Orthorhombic Zr4Nb4Bi3Sb from first principles

This crystal was derived from ZrNbSb (I4/mmm; itself a constructed crystal) by replacing 75% of the Sb by Bi in an ordered pattern.

Structure relaxed by r2SCAN in a DFT program. Relaxed separately: PBEsol and the machine-learned potential PET-OMat-S.

Computing times, on virtual CPUs of a shared AMD EPYC server
Method | k-points | One run
r2SCAN | 5×6×6 | 2.3 min on 1 CPU
PBEsol | 5×6×6 | 77 s on 1 CPU
PET-OMat-S | n/a | under 1 s on 1 CPU
One run is the wall time to compute the 12-atom cell from scratch, at fixed geometry with those k-points, plus any analysis of its bands, orbitals and charges, which differs between methods.

The density of states is a broadened average over interpolated bands, and can be 20% or more from the value at the Fermi level itself.

data_Zr4Nb4Bi3Sb
_symmetry_space_group_name_H-M 'Amm2'
_symmetry_Int_Tables_number 38
_cell_length_a 5.946
_cell_length_b 5.954
_cell_length_c 15.01
_cell_angle_alpha 90
_cell_angle_beta 90
_cell_angle_gamma 90
loop_
_atom_site_label
_atom_site_fract_x
_atom_site_fract_y
_atom_site_fract_z
Zr1 0 0 0.1577
Zr2 0.5 0 0.6585
Zr3 0.5 0 0.3433
Zr4 0 0 0.838
Nb1 0.2489 0.2505 0.0009
Bi1 0 0 0.3582
Bi2 0.5 0 0.859
Bi3 0.5 0 0.1426
Sb1 0 0 0.6389

Method | Formation energy (eV/atom) | Volume per atom (Å³) | Density of states within 0.4 eV of E_F (states/eV per atom)
r2SCAN | −0.363 | 22.14 | 0.52
PBEsol | −0.325 | 21.48 | 0.57
PET-OMat-S | −0.251 | 22.45 | n/a

It has no band gap in r2SCAN, and the states at the Fermi level are mainly Zr d and Nb d.

At 0 K, r2SCAN finds a vibration that is very soft or unstable.